Relaxed structures: amorphous Zr50N35Ta10Si5

A learned potential made each cell by melting and quenching, and DFT then relaxed it at 0 K.

A cell of the glass, with its volume free (N34Si5Ta10Zr49), relaxed in r2SCAN:
98
Lattice="11.5658 0 0 0 11.5658 0 0 0 11.5658" pbc="T T T"
Zr 8.436 10.251 0.048
Zr 2.087 1.049 0.221
Zr 7.207 2.298 0.346
Zr 10.206 2.21 0.487
Zr 5.714 8.201 0.541
Zr 5.266 11.433 0.708
Zr 4.171 3.354 0.814
Zr 11.067 7.53 0.917
Zr 1 4.176 1.014
N 4.337 9.601 1.333
Zr 11.356 10.634 1.44
N 8.178 3.865 1.462
N 3.001 5.239 1.659
N 7.023 10.295 1.697
N 5.628 1.714 1.856
N 2.445 2.558 1.858
N 0.964 8.545 2.051
N 10.965 3.484 2.262
Zr 8.091 5.898 2.331
N 9.897 7.017 2.633
N 6.524 7.654 2.555
Zr 2.575 9.933 2.554
Zr 4.815 6.185 2.652
Ta 1.958 6.8 2.702
Zr 8.515 8.886 2.779
Ta 7.279 0.47 2.875
Zr 0.797 1.652 2.904
Zr 6.266 3.503 3.055
Ta 9.222 2.76 3.275
Zr 5.47 9.686 3.339
Zr 10.972 5.391 3.508
N 0.731 10.941 3.482
Zr 4.252 1.1 3.582
Zr 2.973 3.878 3.621
N 6.543 5.397 4.048
Zr 10.188 11.39 3.996
N 3.358 6.077 4.296
Zr 0.193 8.791 4.26
N 10.829 1.898 4.446
N 3.632 10.465 4.441
N 8.376 1.002 4.537
N 6.003 0.027 4.551
N 2.259 1.92 4.592
Ta 6.694 7.366 4.637
N 4.833 3.077 4.746
N 9.767 9.454 4.87
Zr 8.324 4.64 5.305
Zr 3.311 8.345 5.313
Zr 1.842 11.382 5.253
Ta 1.631 5.882 5.429
Zr 7.809 10.452 5.425
Zr 6.582 1.958 5.623
Zr 0.582 3.172 5.568
Zr 4.871 5.325 5.833
Zr 9.221 7.706 6.062
Zr 9.561 1.689 6.207
N 1.195 9.513 6.164
Zr 3.624 2.411 6.439
Zr 4.919 11.005 6.408
Si 10.932 5.418 6.911
N 8.098 3.283 7.026
Ta 6.054 8.058 7.098
Zr 10.716 10.377 7.077
N 1.669 2.748 7.243
Zr 0.648 7.761 7.287
N 4.198 9.078 7.343
N 5.309 1.508 7.444
Ta 2.046 4.576 7.92
N 5.476 6.213 7.909
Zr 7.626 5.687 8.01
N 8.035 7.802 7.98
N 10.551 1.469 8.092
Zr 2.352 10.205 8.061
Ta 7.848 9.845 8.257
Zr 3.493 7.22 8.409
Zr 0.994 1.436 8.611
Zr 6.914 2.558 8.669
Zr 9.9 3.525 8.659
N 9.707 10.035 9.149
Zr 4.885 4.647 9.265
Zr 9.829 7.806 9.266
Ta 5.097 9.554 9.253
Zr 4.14 0.974 9.372
Zr 9.254 0.658 9.516
Ta 0.291 5.487 9.889
N 2.027 11.471 9.909
Si 6.646 11.551 9.931
Si 1.087 7.935 9.989
Zr 0.028 10.388 10.135
Si 2.453 3.513 10.237
N 8.602 2.656 10.254
N 4.385 7.905 10.402
N 10.809 4.095 10.922
Zr 8.73 4.818 10.995
Zr 2.977 9.667 11.077
Zr 3.075 6.237 11.274
N 10.273 0.109 11.388
Si 8.335 7.488 11.468

A cell of the glass, with its volume free (N36Si5Ta10Zr51), relaxed in r2SCAN:
102
Lattice="11.6874 0 0 0 11.6874 0 0 0 11.6874" pbc="T T T"
N 0.927 7.541 0.041
Ta 4.872 1.11 0.098
Ta 0.731 11.449 0.097
N 2.83 0.224 0.317
N 5.775 4.838 0.307
N 3.745 8.786 0.377
Zr 3.761 3.972 0.523
Ta 9.764 10.084 0.616
Si 10.088 1.085 0.677
N 11.021 4.947 0.827
Zr 7.351 6.171 1.015
N 5.687 10.942 1.003
Ta 1.268 5.825 1.158
Ta 6.665 3.185 1.259
N 1.773 3.688 1.281
Zr 6.866 9.179 1.639
Zr 3.521 10.481 1.848
Zr 11.531 2.975 1.886
Zr 0.475 8.79 1.947
Zr 3.899 7.336 1.964
Zr 2.388 1.585 2.068
N 8.228 4.204 2.051
Si 9.369 8.025 2.241
Ta 11.556 0.008 2.566
Zr 9.94 5.348 2.735
Zr 6.247 0.292 2.863
N 5.743 7.273 2.991
Zr 9.065 1.791 3.376
Zr 4.794 2.81 3.373
Ta 1.914 4.194 3.524
Si 1.81 6.791 3.544
N 1.725 11.561 3.516
Zr 9.109 10.28 3.788
N 4.671 10.413 3.82
N 2.828 2.289 4.113
Zr 7.39 4.25 4.122
Zr 7.56 7.415 4.112
N 10.64 0.241 4.366
N 7.812 0.245 4.586
Zr 11.027 7.488 4.636
Zr 4.828 5.898 4.651
Zr 3.445 0.243 4.826
Zr 0.733 1.74 4.79
Zr 3.368 8.832 4.8
Ta 10.571 3.804 5.089
Zr 0.413 10.381 5.113
N 5.501 3.59 5.249
Zr 6.312 10.217 5.265
N 1.103 3.801 5.531
N 8.7 3.017 5.647
N 6.817 6.001 5.648
Zr 6.686 1.713 5.875
Zr 3.359 3.207 6.024
Zr 1.878 5.776 6.097
N 4.945 8.48 6.067
N 2.42 10.306 6.196
Zr 8.854 5.629 6.333
Zr 9.838 0.455 6.371
N 3.84 5.295 6.754
Zr 9.584 8.834 6.904
N 5.658 11.577 6.868
Zr 6.689 7.768 7.14
Zr 5.898 4.617 7.17
Si 11.289 6.498 7.185
N 11.283 10.391 7.184
Zr 1.181 8.654 7.339
Zr 0.211 3.587 7.621
Zr 4.067 10.139 7.626
Zr 1.319 0.133 7.66
Ta 8.768 2.933 7.957
Zr 4.035 7.105 7.988
N 6.736 2.738 8.052
N 8.469 7.139 8.115
Zr 7.007 10.737 8.409
Zr 4.961 1.387 8.456
N 3.234 0.089 8.666
N 5.828 8.903 8.847
Zr 3.208 4.159 8.922
Si 9.003 0.48 8.968
N 5.203 5.492 9.135
Zr 9.596 5.551 9.12
N 1.289 2.711 9.17
Zr 10.82 10.163 9.364
N 10.274 3.544 9.511
Zr 1.171 6.549 9.531
N 0.649 0.013 9.748
Ta 10.904 1.598 9.924
N 5.878 0.085 10.046
Zr 7.931 8.075 10.043
Zr 6.17 3.791 10.065
Zr 2.491 1.339 10.163
N 4.282 2.668 10.287
N 9.762 8.868 10.695
Zr 0.477 4.037 10.761
Zr 2.065 8.999 10.79
Zr 5.295 9.732 10.817
N 8.575 6.036 10.947
Zr 4.756 6.542 10.943
Zr 7.633 0.361 11.463
N 6.341 7.875 11.61
Zr 9.261 3.767 11.674
Zr 10.463 6.982 11.673

A cell of the glass, with its volume free (N34Si5Ta10Zr49), relaxed in r2SCAN:
98
Lattice="11.4753 0 0 0 11.4753 0 0 0 11.4753" pbc="T T T"
Zr 5.597 2.292 0.23
Si 0.064 1.752 0.375
Zr 7.445 4.931 0.703
Zr 7.676 8.469 0.756
Zr 10.215 10.564 0.983
Zr 2.228 6.838 1.147
Zr 4.232 9.268 1.175
Si 4.377 0.343 1.365
Zr 10.904 4.939 1.439
Zr 8.983 2.488 1.58
Zr 4.233 4.676 1.607
N 1.553 4.504 1.665
N 9.612 8.459 1.752
Zr 7.052 11.355 1.909
N 6.18 3.457 1.952
Zr 2.341 2.34 2.165
Si 6.15 6.763 2.289
N 8.935 4.49 2.493
Zr 1.811 10.735 2.488
Zr 0.051 8.208 2.723
Zr 8.98 6.709 3.021
N 3.272 6.017 3.062
Si 6.312 9.074 3.087
N 11.086 10.472 3.078
Zr 11.097 1.14 3.436
Zr 5.143 2.002 3.463
N 11.066 6.027 3.536
N 6.995 0.916 3.688
N 2.84 1.004 3.724
Zr 1.511 4.928 3.749
Zr 7.108 4.414 3.769
Zr 3.862 7.909 3.798
Zr 9.029 9.718 3.894
N 0.798 2.954 4.5
Zr 10.214 4.019 4.477
Si 1.699 8.991 4.675
Ta 8.568 1.43 4.79
Zr 4.342 5.099 4.788
Zr 6.291 10.954 5.139
Zr 6.675 7.418 5.234
Zr 3.34 11.004 5.263
Zr 2.895 2.403 5.543
N 8.395 3.307 5.59
Zr 11.442 6.994 5.612
N 4.874 1.154 5.743
N 6.356 5.166 5.682
N 4.525 7.123 5.736
Zr 11.274 10.391 5.857
N 7.515 9.433 6.059
Ta 0.172 1.773 6.262
Zr 6.084 2.973 6.324
Zr 8.299 5.191 6.715
N 4.092 4.014 6.798
Zr 3.004 8.144 6.846
Zr 2.116 4.955 6.916
Zr 9.116 8.238 6.987
Ta 8.41 11.228 7.134
N 3.879 10.158 7.37
Ta 9.349 2.562 7.51
N 7.262 7.047 7.473
Zr 5.291 5.922 7.581
N 1.174 6.925 7.562
N 10.064 10.086 7.741
Ta 1.948 11.451 7.715
Zr 6.197 8.95 8.049
Zr 4.988 0.558 8.075
Zr 0.267 8.699 8.511
N 2.976 1.562 8.565
Ta 1.087 2.612 8.558
Zr 11.036 5.62 8.578
N 9.093 4.552 8.681
N 4.41 7.659 8.699
N 7.073 10.897 8.746
Zr 3.961 3.368 9.004
N 1.805 4.568 8.995
Zr 10.894 0.225 9.122
N 10.008 7.506 9.17
Zr 7.099 3.723 9.298
Ta 3.566 9.514 9.426
N 5.792 1.969 9.534
Zr 2.519 6.618 9.491
Zr 8.042 6.656 9.5
Zr 8.861 9.57 9.643
Zr 7.985 1.07 9.946
N 6.342 5.457 10.093
N 6.935 8.486 10.132
Ta 9.886 3.419 10.307
N 10.885 9.701 10.511
Zr 5.901 10.527 10.631
Zr 2.644 0.831 10.795
Zr 5.133 7.073 10.825
Zr 1.743 4.015 11.058
N 3.008 8.245 11.072
N 7.981 2.976 11.179
Ta 1.35 9.488 11.174
N 3.555 2.911 11.345
N 3.415 5.655 11.31
Ta 10.502 7.636 11.311

A cell of the glass, with its volume free (N36Si5Ta10Zr51), relaxed in r2SCAN:
102
Lattice="11.6689 0 0 0 11.6689 0 0 0 11.6689" pbc="T T T"
Zr 4.496 8.986 0.046
Ta 1.65 7.568 0.087
Ta 10.452 6.827 0.223
N 7.25 3.097 0.276
N 11.595 8.723 0.349
Si 9.463 0.494 0.351
N 1.554 2.939 0.394
Zr 1.65 10.36 0.421
Zr 11.452 4.21 0.942
Zr 5.22 3.313 1.087
Zr 7.595 10.261 1.111
Zr 4.81 0.135 1.301
Zr 7.891 4.932 1.392
Zr 4.841 6.653 1.366
N 6.363 8.347 1.49
N 3.645 4.731 1.826
N 3.518 10.228 1.901
Zr 7.911 1.912 2.127
N 3.897 1.695 2.381
Zr 2.244 3.003 2.419
Ta 11.031 8.657 2.422
Zr 11.148 11.66 2.515
Zr 2.1 6.082 2.811
Ta 7.826 7.378 2.815
N 6.517 3.606 2.906
N 0.622 4.414 3.076
Zr 5.325 9.088 3.211
Zr 2.304 8.843 3.292
Si 6.619 11.505 3.301
Zr 2.695 0.052 3.423
N 3.962 7.261 3.414
Zr 10.681 6.024 3.519
N 0.934 1.284 3.587
Zr 5.205 5.189 3.669
N 0.575 7.702 3.846
N 9.583 7.929 3.806
Zr 10.973 2.829 3.911
Zr 5.217 1.974 4.055
Zr 8.666 9.876 4.06
Zr 8.085 4.183 4.58
Ta 1.54 4.586 5.129
Zr 8.158 1.09 5.206
N 3.742 0.379 5.327
N 9.839 11.232 5.264
Si 6.77 8.355 5.489
Zr 11.524 9.945 5.52
N 9.636 2.783 5.637
Si 3.979 3.9 5.6
Zr 1.779 1.8 5.733
Zr 3.926 7.146 5.703
Ta 5.643 10.885 5.652
Zr 9.283 7.2 5.92
Zr 0.842 7.182 6.031
Si 6.171 2.984 6.347
Zr 2.793 10.125 6.296
N 0.915 11.567 6.411
Zr 10.754 4.597 6.532
N 8.533 5.265 6.602
Zr 10.717 1.019 6.652
Zr 6.434 5.764 6.933
Zr 8.597 10.169 7.033
Zr 4.137 1.419 7.201
N 8.677 0.747 7.314
Zr 8.554 3.206 7.596
N 10.807 6.651 7.613
N 1.159 9.073 7.562
Ta 5.3 8.928 7.657
Ta 6.663 0.645 7.936
N 4.513 6.838 7.917
Zr 3.154 4.906 8.001
Zr 10.919 8.606 8.481
Zr 1.189 11.252 8.606
Zr 0.308 2.897 8.73
N 11.326 0.905 8.92
N 10.208 4.207 8.885
Zr 2.706 7.996 8.863
N 7.099 5.101 8.983
Zr 5.861 3.387 9.097
Zr 8.96 6.062 9.069
N 9.281 10.006 9.133
Zr 0.385 5.749 9.219
N 5.019 1.297 9.307
N 7.742 2.119 9.31
Zr 9.343 0.443 9.359
N 1.866 4.08 9.494
Zr 4.161 11.072 9.724
Zr 7.151 9.725 9.785
Zr 5.338 6.276 9.916
Zr 3.107 2.269 10.224
N 4.45 4.255 10.367
N 9.314 7.744 10.414
N 2.228 0.196 10.566
Zr 9.068 3.186 10.763
Zr 6.645 1.115 10.918
N 3.575 7.078 11.059
Ta 9.995 9.659 11.123
Zr 0.308 1.322 11.264
N 5.864 10.764 11.273
Zr 2.646 4.942 11.387
N 0.533 5.834 11.417
N 9.517 5.017 11.634
Ta 7.548 7.612 11.655

A cell of the glass, with its volume free (N34Si5Ta10Zr49), relaxed in r2SCAN:
98
Lattice="11.566 0 0 0 11.566 0 0 0 11.566" pbc="T T T"
N 6.403 7.142 0.024
N 10.702 2.522 0.128
Zr 3.926 0.174 0.183
Ta 0.77 0.991 0.189
Zr 9.014 3.981 0.24
Zr 6.072 9.411 0.267
N 8.05 10.885 0.357
Zr 3.277 3.281 0.571
N 8.984 8.076 0.622
N 1.38 4.781 0.728
Zr 10.679 6.543 0.851
Zr 6.188 2.235 1.045
N 1.989 10.972 0.982
Zr 9.357 1.041 1.126
Zr 4.827 6.222 1.139
N 5.196 4.137 1.263
Zr 2.919 8.892 1.268
Zr 0.186 3.37 1.925
Ta 7.71 6.945 1.882
N 4.22 1.449 1.971
Zr 0.165 10.166 2.015
N 7.999 3.041 2.083
Zr 8.556 9.852 2.17
N 11.538 1.024 2.264
Zr 1.717 5.939 2.539
N 1.027 8.177 2.542
Ta 5.606 11.33 2.648
Zr 2.271 0.868 2.769
N 11.172 5.524 2.864
Ta 9.266 4.614 2.982
Zr 6.365 4.442 3.099
N 5.963 6.588 3.168
N 8.168 8.131 3.531
Zr 10.393 7.62 3.642
N 10.33 9.86 3.633
Zr 5.92 8.779 3.718
Zr 7.746 1.584 3.841
N 7.184 10.852 3.808
Zr 4.768 2.006 4.114
Zr 10.748 1.576 4.163
Ta 1.951 8.091 4.306
N 4.565 4.129 4.413
Zr 4.249 6.281 4.52
N 3.909 8.524 4.741
N 2.062 5.852 4.761
N 2.894 1.421 5.028
Zr 2.456 3.635 4.977
Zr 11.341 5.025 5.049
Zr 8.632 9.726 5.046
Zr 3.393 10.694 4.982
Zr 7.555 6.724 5.105
Si 8.176 3.982 5.325
N 0.215 7.612 5.378
Zr 0.086 9.978 5.439
N 0.31 2.927 5.505
N 6.771 8.863 6.019
Zr 6.304 11.268 6.071
Zr 1.155 1 6.269
Zr 5.596 4.22 6.337
Ta 4.86 8.661 6.576
N 9.912 9.64 6.746
Zr 1.677 6.431 6.833
Zr 10.197 7.411 6.794
Zr 9.541 0.338 7.099
Zr 4.034 1.57 7.066
N 11.056 5.469 7.294
Si 4.436 6.367 7.407
Zr 7.322 2.258 7.565
Zr 0.196 3.425 7.586
Si 2.292 10.425 7.638
N 9.611 2.446 7.748
Zr 7.934 9.11 7.97
N 5.875 0.614 8.088
N 5.205 3.244 8.195
Zr 11.231 9.83 8.493
Zr 9.186 4.451 8.571
Zr 3.202 4.223 8.785
Zr 4.724 10.509 8.895
N 9.669 8.161 9.125
N 9.449 11.017 9.137
Zr 11.361 6.626 9.297
Ta 2.147 1.379 9.377
Zr 10.215 1.508 9.729
Ta 5.081 1.849 9.718
N 6.592 9.336 9.663
Zr 4.863 7.632 9.837
Zr 5.936 4.653 9.88
Zr 7.468 11.475 9.96
Si 7.623 2.547 10.224
Zr 8.302 7.017 10.391
Ta 1.977 10.324 10.35
Zr 0.394 3.894 10.55
N 4.046 5.503 10.511
N 10.003 5.477 10.514
N 4.014 9.605 10.868
Zr 9.878 9.694 11.014
Ta 2.244 6.167 11.12
Si 0.725 8.325 11.148

A cell of the glass, with its volume free (N36Si5Ta10Zr51), relaxed in r2SCAN:
102
Lattice="11.6031 0 0 0 11.6031 0 0 0 11.6031" pbc="T T T"
Zr 6.882 9.411 0.194
N 6.45 3.155 0.386
Zr 10.025 10.633 0.538
Zr 4.661 4.893 0.568
Zr 1.791 6.196 0.63
Ta 8.637 2.429 0.809
Zr 4.089 8.228 1.012
N 0.489 11.279 0.971
Zr 10.189 7.41 1.093
Zr 5.179 1.491 1.162
Si 11.151 2.591 1.273
Zr 1.228 9.385 1.472
Si 7.786 0.201 1.823
N 2.759 4.678 1.831
N 11.471 5.837 1.819
Zr 6.686 6.876 2.117
Zr 1.336 0.97 2.295
N 10.91 9.056 2.306
Ta 6.866 3.775 2.432
N 8.772 7.038 2.528
N 2.203 7.775 2.509
Zr 9.606 4.805 2.655
N 5.303 5.091 2.776
Zr 5.665 10.249 2.767
Zr 0.959 4.215 3.04
Ta 3.905 3.378 3.053
Zr 8.712 9.323 3.058
N 4.846 8.173 3.15
Zr 3.537 6.332 3.468
Zr 9.903 1.589 3.641
Zr 3.617 0.563 3.843
Zr 0.323 7.444 3.779
N 2.241 2.552 3.919
N 7.812 4.851 3.997
Zr 6.671 1.54 4.33
N 10.629 3.595 4.341
Zr 3.043 9.186 4.327
N 7.036 10.043 4.49
N 1.493 5.794 4.663
Zr 8.675 6.789 4.685
Zr 11.464 10.374 4.684
N 9.88 8.62 4.823
Ta 6.013 8.2 4.871
Zr 5.84 4.84 4.989
Zr 0.996 1.958 5.423
N 8.635 1.444 5.5
N 1.033 8.738 5.503
Zr 8.688 3.715 5.663
Zr 2.735 4.464 5.868
Zr 11.353 5.07 5.931
Zr 5.477 10.895 5.884
Zr 8.532 10.04 5.998
Si 2.653 11.404 6.122
N 6.585 3.184 6.24
N 9.34 5.837 6.545
Zr 4.59 2.349 6.711
Ta 1.871 7.261 6.71
N 10.7 10.404 6.824
Zr 10.269 1.039 6.864
Ta 4.634 6.771 6.897
Zr 10.469 7.994 6.852
N 5.892 8.708 6.904
N 4.494 4.655 7.114
N 10.683 3.187 7.195
Zr 7.427 1.498 7.447
Zr 7.487 7.04 7.378
N 1.481 5.361 7.562
Ta 1.039 9.997 7.612
Zr 3.91 9.527 7.807
N 8.716 8.784 7.949
Ta 6.316 4.476 8.097
Si 5.363 0.338 8.511
Zr 0.774 3.526 8.468
Zr 9.448 4.769 8.533
Zr 2.613 1.016 8.604
N 9.054 0.932 8.789
Zr 6.737 9.609 8.771
Zr 9.837 10.509 8.912
Ta 0.399 6.445 9.112
Zr 3.29 5.179 9.22
N 2.475 10.456 9.223
N 7.688 5.886 9.267
N 0.993 1.777 9.839
Zr 2.637 8.31 9.934
N 5.476 4.707 10.028
Zr 8.934 7.697 9.953
Zr 10.391 1.919 10.11
Zr 5.054 2.572 10.051
Zr 5.722 6.925 10.088
Zr 7.54 0.496 10.438
N 1.284 4.854 10.383
Si 11.534 8.683 10.425
N 5.027 8.956 10.384
N 8.396 10.059 10.444
Zr 0.975 11.302 10.548
N 9.143 3.566 10.553
Zr 4.222 10.927 10.752
Ta 7.542 4.695 11.045
N 3.472 1.307 11.069
N 3.661 6.591 11.069
Zr 10.848 4.743 11.319
Zr 2.111 2.963 11.4
